Relaxed point defects in LaYO3 (Pnma)

Each is one defect in a periodic cell, named by the atoms that it adds and removes. Nearby atoms may have rearranged, and its site needn't be the most stable one. Unless it was free, the lattice is the bulk crystal's, which may come from another functional.

One interstitial Ag atom (AgLa16O48Y16, charge +1), loosely relaxed in r2SCAN:
81
Lattice="0 0 11.7679 -6.0896 -8.5273 5.884 6.0896 -8.5273 5.884" pbc="T T T"
La -0.246 -2.162 2.992
O 1.109 -3.811 3.993
O -1.918 -3.791 4.826
O -0.412 -6.435 5.174
Y -6.048 -8.502 5.897
Ag -2.991 -8.528 5.924
La -2.768 -5.774 5.858
Y 0.117 -4.271 5.914
Y 0.012 -0.057 5.873
La 3.414 -6.533 6
O 0.419 -2.186 6.656
O 1.949 -8.116 6.957
O 1.849 -5.024 7.037
O -4.331 -7.591 7.165
O 4.948 -7.932 7.716
O -1.174 -4.849 7.693
O -1.009 -8.175 7.862
O 3.466 -10.662 8.03
O -2.704 -10.651 8.137
La 0.323 -6.436 8.74
Y 3.056 -4.319 8.755
Y -2.996 -12.823 8.925
La -0.284 -10.579 8.891
Y 3.086 -8.566 8.853
Y -3.034 -8.462 8.881
Y -2.996 -4.21 8.914
La -0.263 -2.085 8.916
O 2.695 -6.444 9.565
O -3.379 -6.339 9.62
O -4.877 -9.158 9.942
O 1.223 -12.198 9.968
O 1.226 -9.106 10.006
O 1.232 -3.674 9.967
O -1.842 -12.059 10.628
O 4.276 -9.206 10.625
O -1.779 -3.478 10.611
O -1.913 -8.902 10.736
O -0.311 -14.854 11.023
O -0.359 -6.337 10.991
Y -0.051 -12.712 11.746
La 2.712 -10.652 11.723
La -3.291 -10.506 11.724
Y -0.065 -4.253 11.744
Y 0.051 -8.457 11.799
La 3.433 -6.398 11.837
La -2.729 -6.529 11.874
O 0.322 -10.571 12.511
O 0.462 -2.088 12.487
O -4.108 -8.161 12.825
O 1.964 -4.732 12.828
O 1.888 -12.985 12.916
O 1.872 -7.841 12.931
O 4.922 -7.94 13.547
O -1.16 -13.381 13.553
O -1.161 -7.89 13.612
O -1.128 -4.782 13.602
O -2.653 -10.705 13.96
O 3.457 -10.599 13.987
La 0.288 -14.877 14.661
Y -2.999 -8.573 14.704
Y 3.061 -8.476 14.701
La 0.3 -6.334 14.668
La -0.232 -10.705 14.79
O -3.337 -6.39 15.413
O 2.689 -6.379 15.519
O -5.027 -8.881 15.69
O 1.229 -12.19 15.89
O 1.216 -9.128 15.85
O -1.691 -9.452 16.398
O -1.824 -12.571 16.513
O 4.201 -8.906 16.603
O -0.278 -15.002 16.93
La 2.747 -10.509 17.543
Y 0.105 -12.855 17.69
La -3.276 -11.276 17.688
Y 0.033 -8.54 17.656
O 0.385 -10.717 18.421
O 1.868 -13.534 18.824
O -1.188 -13.381 19.457
La 0.338 -14.988 20.543
Y 3.035 -12.738 20.502

One interstitial Ag atom (AgLa16O48Y16, charge +3), loosely relaxed in r2SCAN:
81
Lattice="0 0 11.7679 -6.0896 -8.5273 5.884 6.0896 -8.5273 5.884" pbc="T T T"
La -0.192 -2.263 2.922
O 1.204 -3.819 4.034
O -1.69 -3.386 4.705
O -0.313 -6.455 5.114
Y 6.05 -8.502 5.906
La -2.663 -7.009 5.862
Ag -3.026 -4.251 5.896
Y 0.085 -4.314 5.859
La 3.363 -6.359 6.009
O 0.392 -2.165 6.657
O -4.149 -8.332 6.955
O 1.865 -7.887 7.04
O 1.865 -4.824 7.014
O -1.635 -4.953 7.229
O 4.892 -7.771 7.662
O -1.104 -8.148 7.767
O -2.659 -10.71 8.107
O 3.454 -10.599 8.097
Y 3.12 -8.488 8.772
La 0.372 -6.58 8.773
Y 2.967 -4.189 8.846
La -0.377 -10.462 8.91
Y -3.115 -8.555 8.899
La -0.308 -1.954 8.883
O 2.661 -6.327 9.542
O -3.446 -6.444 9.574
O 1.105 -8.886 9.906
O 1.129 -3.558 9.917
O -4.887 -9.271 10.006
O 1.67 -12.073 10.456
O -1.782 -12.158 10.583
O -1.868 -9.148 10.638
O 4.148 -8.699 10.72
O -1.967 -3.86 10.687
O -0.381 -14.874 11.011
O -0.396 -6.384 10.957
La -3.349 -10.705 11.66
Y 0.023 -4.276 11.691
Y -0.059 -12.729 11.802
La 2.663 -10.023 11.813
Y -6.04 -8.541 11.759
Y -0.131 -8.456 11.823
La 3.392 -6.359 11.793
La -2.791 -6.306 11.821
O 0.304 -2.145 12.43
O 0.322 -10.584 12.556
O 1.887 -7.98 12.887
O -4.234 -7.858 12.89
O 1.896 -4.815 12.863
O 1.72 -13.652 12.958
O -1.181 -13.211 13.625
O -1.235 -7.733 13.551
O 4.968 -8.185 13.67
O -1.048 -4.634 13.67
O -2.683 -10.608 13.93
O 3.349 -10.712 13.971
Y -3.016 -8.521 14.616
La 0.34 -6.285 14.617
La 0.208 -14.775 14.739
Y -2.969 -4.233 14.669
Y 2.977 -12.811 14.773
La -0.329 -10.755 14.817
Y 3.022 -8.518 14.823
O 2.696 -6.429 15.504
O -3.345 -6.331 15.471
O 1.059 -12.401 15.769
O -4.961 -8.868 15.766
O 1.237 -9.3 15.889
O -1.89 -12.222 16.564
O 4.229 -9.173 16.557
O -1.886 -9.053 16.557
O -0.293 -14.899 16.992
La -3.382 -10.682 17.636
La 2.791 -10.732 17.621
Y 0.132 -8.585 17.622
Y -0.019 -12.766 17.739
O 0.396 -10.66 18.482
O 1.958 -13.188 18.767
O -1.146 -13.519 19.483
La 0.314 -15.091 20.545
Y -2.956 -12.853 20.578

One interstitial Ag atom (AgLa16O48Y16, charge -1), loosely relaxed in r2SCAN:
81
Lattice="0 0 11.7679 -6.0896 -8.5273 5.884 6.0896 -8.5273 5.884" pbc="T T T"
Y -3.03 -4.255 3.02
La -0.398 -1.994 3.064
O 1.147 -3.537 4.022
O -1.812 -3.546 4.722
O -0.419 -6.347 5.06
La 3.496 -6.302 5.734
Y -0.009 -4.242 5.847
Y 0.03 -8.461 5.938
La -2.807 -6.464 5.992
Y -0.012 -0.031 5.973
O 2.343 -8.382 6.457
O 2.197 -4.424 6.556
O 0.346 -2.121 6.671
O -4.187 -8.151 6.856
O -1.42 -7.806 7.577
Ag 1.339 -6.431 7.574
O -1.397 -4.64 7.59
O 5.003 -8.178 7.741
O -2.712 -10.644 8.038
O 3.358 -10.667 8.143
Y -3.177 -8.59 8.78
Y 2.945 -8.458 8.756
Y 2.98 -4.36 8.782
La -0.373 -2.298 8.942
La -0.336 -10.717 8.977
La -0.811 -6.163 9.21
O -3.259 -6.377 9.583
O 3.527 -6.426 9.61
O 1.079 -3.901 9.93
O 1.192 -12.24 9.998
O 1.26 -9.239 10.04
O -4.997 -8.949 9.971
O -1.788 -12.229 10.534
O -1.776 -9.143 10.485
O -1.833 -3.901 10.526
O 4.239 -9.044 10.613
O -0.345 -14.982 10.941
O -0.45 -6.46 11.451
La 2.751 -10.551 11.603
La -3.317 -10.762 11.716
Y -0.008 -0.074 11.715
Y 0.038 -12.804 11.809
Y -0.018 -8.611 11.792
La 3.445 -6.412 11.903
Y -0.005 -4.268 11.894
La -2.897 -6.337 11.98
O 0.274 -2.176 12.541
O 0.328 -10.72 12.577
O 1.916 -8.02 12.805
O 1.954 -4.766 12.778
O 1.733 -13.562 12.969
O -4.306 -7.878 13.004
O -1.25 -13.475 13.469
O -1.22 -8.176 13.648
O 4.836 -7.834 13.567
O -1.26 -4.909 13.622
O 3.305 -10.629 13.911
O -2.747 -10.705 13.997
La 0.23 -6.566 14.61
Y 2.771 -12.664 14.654
Y 3.012 -8.558 14.691
Y 2.95 -4.201 14.663
La -0.067 -15.02 14.784
La -0.436 -10.528 14.84
Y -3.14 -8.571 14.76
O 2.671 -6.357 15.343
O -3.45 -6.424 15.454
O 0.978 -8.831 15.659
O -4.872 -9.355 15.889
O 1.176 -11.969 15.954
O 4.362 -9.322 16.315
O -1.851 -12.164 16.438
O -1.856 -9.105 16.545
O -0.178 -14.852 17.122
La -3.37 -10.669 17.542
Y -0.038 -12.651 17.676
La 2.797 -10.627 17.653
O 0.341 -10.554 18.474
O 1.835 -13.266 18.834
O -1.175 -13.235 19.496
La 0.276 -14.809 20.423

One interstitial Ag atom (AgLa16O48Y16, charge -3), loosely relaxed in r2SCAN:
81
Lattice="0 0 11.7679 -6.0896 -8.5273 5.884 6.0896 -8.5273 5.884" pbc="T T T"
La 0.009 -1.886 2.914
O 1.183 -3.684 3.991
O -1.796 -3.664 4.678
O -0.366 -6.373 5.147
La -2.766 -5.686 5.598
Y 0.101 -4.203 5.843
Y -0.214 -8.537 5.984
La 3.33 -6.483 5.952
Ag -3.241 -8.197 6.124
O 0.316 -2.152 6.685
O 1.828 -8.007 6.962
O 1.874 -4.893 6.982
O 4.681 -7.724 7.478
O -1.179 -4.733 7.671
O 3.513 -10.586 7.907
O -4.988 -8.368 7.872
O -2.663 -10.668 8.252
O -0.678 -8.381 8.293
La 0.324 -6.337 8.693
Y 3.07 -8.529 8.751
Y 3.041 -4.271 8.791
Y -2.982 -12.813 8.893
Y -2.947 -8.456 8.937
Y -3.048 -4.315 8.896
La -0.374 -2.174 8.914
La -0.256 -10.609 8.963
O 2.664 -6.432 9.546
O -3.382 -6.381 9.705
O 1.115 -3.779 9.833
O 1.403 -12.267 10.064
O 1.444 -9.248 10.137
O -4.645 -9.306 10.285
O 4.444 -9.137 10.434
O -1.793 -12.133 10.628
O -1.839 -3.553 10.601
O -1.854 -9.012 10.83
O -0.335 -14.86 10.965
O -0.328 -6.389 10.963
La 2.818 -10.577 11.592
La -3.288 -10.589 11.745
Y -0.011 -4.26 11.716
Y -0.014 -12.756 11.764
Y -6.04 -8.546 11.805
Y 0.075 -8.483 11.762
La 3.42 -6.312 11.828
La -2.689 -6.528 12.01
O 0.408 -2.145 12.31
O 0.426 -10.622 12.432
O 1.969 -4.678 12.829
O -4.158 -8.036 12.913
O 1.818 -7.782 12.938
O 1.762 -13.399 13.027
O 4.76 -7.82 13.397
O -1.14 -4.943 13.493
O -1.178 -13.285 13.567
O -1.115 -8.047 13.663
O 3.333 -10.631 13.934
O -2.752 -10.685 14.017
La 0.237 -14.905 14.6
La -0.231 -10.593 14.733
Y 3.038 -8.48 14.655
La 0.297 -6.434 14.659
Y -3.091 -8.6 14.911
O -3.277 -6.317 15.105
O -5.36 -8.772 15.363
O 2.671 -6.377 15.437
O 1.224 -12.105 15.883
O 1.19 -9.019 15.884
O -1.575 -9.643 16.317
O 4.146 -8.991 16.512
O -1.929 -12.602 16.602
O -0.26 -14.958 16.912
La 2.652 -10.513 17.458
Y -6.072 -8.508 17.567
Y 0.075 -12.814 17.653
La -3.187 -10.977 17.74
O 0.322 -10.701 18.466
O 1.933 -13.344 18.691
O -1.131 -13.352 19.475
Y 3.139 -12.644 20.384
La 0.377 -14.996 20.493

One interstitial Ag atom (AgLa16O48Y16, charge -2, atomic moments summing to 0.6 μB), loosely relaxed in r2SCAN:
81
Lattice="0 0 11.7679 -6.0896 -8.5273 5.884 6.0896 -8.5273 5.884" pbc="T T T"
La 0.002 -1.946 2.922
O 1.151 -3.78 3.953
O -1.781 -3.632 4.685
O -0.375 -6.384 5.138
La -2.773 -5.607 5.612
Y -0.196 -8.557 5.929
La 3.297 -6.5 5.905
Y 0.117 -4.204 5.862
Ag -3.239 -8.204 6.145
O 0.35 -2.171 6.71
O 1.801 -7.991 6.966
O 1.897 -4.896 6.971
O 4.648 -7.621 7.469
O -1.182 -4.808 7.645
O 3.54 -10.564 7.906
O -5.063 -8.363 7.94
O -2.697 -10.677 8.153
O -0.794 -8.35 8.168
Y 3.081 -8.507 8.743
La 0.317 -6.407 8.682
Y 3.036 -4.291 8.782
Y -2.979 -12.811 8.864
Y -3.023 -4.308 8.885
La -0.347 -2.114 8.929
La -0.273 -10.561 8.952
Y -3.014 -8.484 8.951
O 2.65 -6.417 9.556
O -3.396 -6.394 9.689
O 1.173 -3.693 9.885
O 1.424 -12.199 10.084
O 1.386 -9.184 10.089
O -4.623 -9.391 10.311
O 4.42 -9.116 10.455
O -1.794 -12.126 10.6
O -1.824 -3.533 10.582
O -1.843 -9.029 10.788
O -0.351 -6.383 10.945
O -0.306 -14.852 10.987
La 2.799 -10.543 11.591
Y -0.031 -4.265 11.696
Y -0.005 -17.021 11.754
Y -0.01 -12.741 11.751
La -3.25 -10.598 11.778
Y -6.021 -8.568 11.8
Y 0.06 -8.47 11.777
La 3.437 -6.338 11.82
La -2.708 -6.52 11.995
O 0.397 -2.144 12.325
O 0.421 -10.6 12.441
O 1.965 -4.694 12.8
O -4.145 -8.043 12.942
O 1.85 -7.819 12.905
O 1.757 -13.381 13.035
O 4.821 -7.925 13.459
O -1.157 -4.913 13.485
O -1.11 -13.134 13.628
O -1.14 -7.99 13.647
O 3.347 -10.65 13.926
O -2.744 -10.673 14.038
La 0.228 -14.836 14.625
Y 3.018 -8.509 14.648
La -0.237 -10.687 14.729
La 0.296 -6.368 14.656
Y -3.03 -8.579 14.902
O -3.29 -6.297 15.181
O 2.672 -6.391 15.393
O -5.255 -8.795 15.492
O 1.231 -12.155 15.887
O 1.2 -9.073 15.896
O -1.577 -9.671 16.315
O 4.15 -8.956 16.531
O -1.908 -12.63 16.588
O -0.242 -14.976 16.936
La 2.66 -10.521 17.45
Y 0.076 -12.819 17.673
La -3.24 -11.053 17.653
O 0.356 -10.707 18.468
O 1.931 -13.357 18.716
O -1.141 -13.401 19.467
Y 3.126 -12.615 20.385
La 0.368 -15.039 20.499

One interstitial Ag atom (AgLa16O48Y16, atomic moments summing to 0.7 μB), loosely relaxed in r2SCAN:
81
Lattice="0 0 11.7679 -6.0896 -8.5273 5.884 6.0896 -8.5273 5.884" pbc="T T T"
Y -3.018 -4.246 3.009
La -0.362 -1.985 3.052
O 1.186 -3.517 4.052
O -1.797 -3.491 4.686
O -0.415 -6.341 5.08
La 3.55 -6.288 5.703
Y -0.043 -4.226 5.821
Y -0.002 -8.468 5.926
La -2.817 -6.484 5.997
Y 0 -0.002 5.957
O 2.263 -8.266 6.57
O 2.114 -4.538 6.653
O 0.352 -2.108 6.662
O -4.151 -8.192 6.877
Ag 1.374 -6.438 7.532
O -1.369 -7.798 7.606
O -1.428 -4.634 7.554
O 5.018 -8.169 7.739
O 3.381 -10.671 8.086
O -2.684 -10.647 8.077
Y -3.123 -8.582 8.823
Y 2.968 -8.507 8.767
Y 2.987 -4.306 8.807
La -0.382 -2.274 8.926
La -0.315 -10.757 8.965
La -0.743 -6.099 9.197
O 3.234 -6.423 9.543
O -3.181 -6.375 9.604
O 0.971 -4.014 9.828
O 1.222 -12.241 10.035
O 1.246 -9.243 10.019
O -4.981 -8.927 9.957
O -1.782 -9.236 10.521
O -1.825 -12.344 10.593
O 4.236 -9.016 10.607
O -1.865 -3.861 10.554
O -0.29 -14.987 10.964
O -0.465 -6.468 11.432
La 2.756 -10.525 11.613
La -3.33 -10.806 11.687
Y 0.007 -0.083 11.714
Y 0.056 -12.804 11.836
Y -0.029 -8.623 11.785
La 3.398 -6.433 11.847
Y -0.005 -4.26 11.889
La -2.875 -6.31 11.991
O 0.314 -2.181 12.534
O 0.367 -10.729 12.591
O 1.911 -8.031 12.793
O 1.941 -4.791 12.776
O -4.317 -7.837 13.007
O 1.678 -13.654 13.057
O -1.255 -13.477 13.498
O 4.841 -7.82 13.551
O -1.244 -4.916 13.619
O -1.197 -8.187 13.662
O 3.323 -10.626 13.923
O -2.744 -10.696 13.96
La 0.226 -6.567 14.614
Y 2.959 -4.221 14.645
La 0.034 -15.021 14.708
Y 2.777 -12.662 14.668
Y -3.143 -8.569 14.74
Y 3.019 -8.542 14.672
La -0.419 -10.519 14.83
O 2.669 -6.36 15.339
O -3.429 -6.418 15.457
O 1.014 -8.861 15.696
O 1.163 -11.977 15.945
O -4.867 -9.374 15.883
O 4.32 -9.251 16.364
O -1.881 -12.14 16.452
O -1.87 -9.072 16.547
O -0.245 -14.843 17.029
La -3.343 -10.61 17.605
La 2.764 -10.61 17.617
Y -0.053 -12.669 17.66
O 0.336 -10.555 18.456
O 1.822 -13.254 18.836
O -1.147 -13.206 19.517
La 0.289 -14.804 20.43

One interstitial Ag atom (AgLa16O48Y16, charge +2, atomic moments summing to 0.9 μB), loosely relaxed in r2SCAN:
81
Lattice="0 0 11.7679 -6.0896 -8.5273 5.884 6.0896 -8.5273 5.884" pbc="T T T"
La -0.214 -2.251 2.943
O 1.174 -3.848 4.012
O -1.679 -3.335 4.654
O -0.331 -6.439 5.116
Y 6.043 -8.511 5.9
La -2.66 -6.977 5.934
Ag -3.032 -4.253 5.897
Y 0.038 -4.288 5.867
La 3.364 -6.3 5.975
O 0.388 -2.148 6.659
O -4.156 -8.343 6.982
O 1.837 -7.813 7.032
O 1.898 -4.73 6.97
O -1.431 -5.013 7.44
O 4.881 -7.756 7.639
O -1.127 -8.13 7.748
O -2.636 -10.734 8.116
O 3.446 -10.565 8.066
Y 3.097 -8.447 8.743
La 0.298 -6.516 8.731
Y 3.089 -12.723 8.809
La -0.297 -10.527 8.948
Y -3.09 -8.593 8.925
Y -3.079 -4.317 8.863
Y 2.978 -4.186 8.855
La -0.315 -1.966 8.883
O 2.643 -6.305 9.541
O -3.436 -6.475 9.603
O 1.131 -8.906 9.92
O 1.144 -3.547 9.93
O -4.873 -9.283 10.026
O 1.455 -12.015 10.24
O -1.829 -9.223 10.636
O -1.855 -12.282 10.666
O 4.16 -8.694 10.687
O -1.954 -3.861 10.68
O -0.376 -14.891 11.008
O -0.401 -6.387 10.958
La -3.35 -10.748 11.689
La 2.662 -10.059 11.732
Y 0.028 -4.275 11.699
Y -0.02 -12.753 11.798
Y -6.034 -8.532 11.764
Y -0.119 -8.457 11.814
La 3.388 -6.373 11.785
La -2.783 -6.284 11.844
O 0.306 -2.15 12.431
O 0.338 -10.599 12.551
O 1.906 -8.008 12.854
O -4.237 -7.835 12.914
O 1.891 -4.837 12.863
O 1.699 -13.705 13.013
O -1.229 -7.736 13.549
O -1.081 -4.646 13.645
O -1.159 -13.189 13.653
O 4.965 -8.17 13.662
O 3.347 -10.727 13.935
O -2.674 -10.592 13.952
Y -3.009 -8.501 14.643
La 0.319 -6.262 14.632
La 0.226 -14.79 14.724
La -0.309 -10.776 14.801
Y 3.015 -8.539 14.792
O 2.684 -6.447 15.482
O -3.344 -6.313 15.501
O 1.091 -12.391 15.792
O -4.96 -8.877 15.77
O 1.234 -9.301 15.888
O 4.24 -9.201 16.525
O -1.881 -12.2 16.567
O -1.9 -9.028 16.582
O -0.297 -14.891 16.998
La 2.786 -10.753 17.594
La -3.379 -10.664 17.645
Y 0.126 -8.583 17.626
Y -0.02 -12.764 17.735
O 0.405 -10.653 18.482
O 1.955 -13.182 18.767
O -1.146 -13.509 19.489
La 0.318 -15.079 20.547
Y -2.967 -12.854 20.576
